Relaxed point defects in TeSbPt2 (Pmmn)

Each is one defect in a periodic cell, named by the atoms that it adds and removes. Nearby atoms may have rearranged, and its site needn't be the most stable one. Unless it was free, the lattice is the bulk crystal's, which may come from another functional.

One interstitial H atom (HPt8Sb4Te4), relaxed in r2SCAN with the lattice free:
17
Lattice="0 -10.8021 -0.0637 -3.9806 -16.2032 -0.0955 -0.0002 -16.246 -8.3773" pbc="T T T"
Sb -1.015 -25.875 -7.569
Sb -1.025 -20.474 -7.537
H -3.01 -27.86 -7.222
Pt -3.01 -29.617 -6.964
Pt -3.01 -35.022 -6.938
Pt -3.01 -32.261 -5.987
Pt -3.01 -26.847 -5.875
Te -1.064 -23.211 -5.158
Te -0.976 -17.81 -5.126
Te -3.01 -20.475 -3.367
Te -3.01 -25.91 -3.345
Pt -1.027 -18.792 -2.612
Pt -1.013 -13.391 -2.58
Pt -1.023 -16.092 -1.643
Pt -1.017 -10.691 -1.611
Sb -3.01 -23.196 -1.139
Sb -3.01 -17.779 -0.993
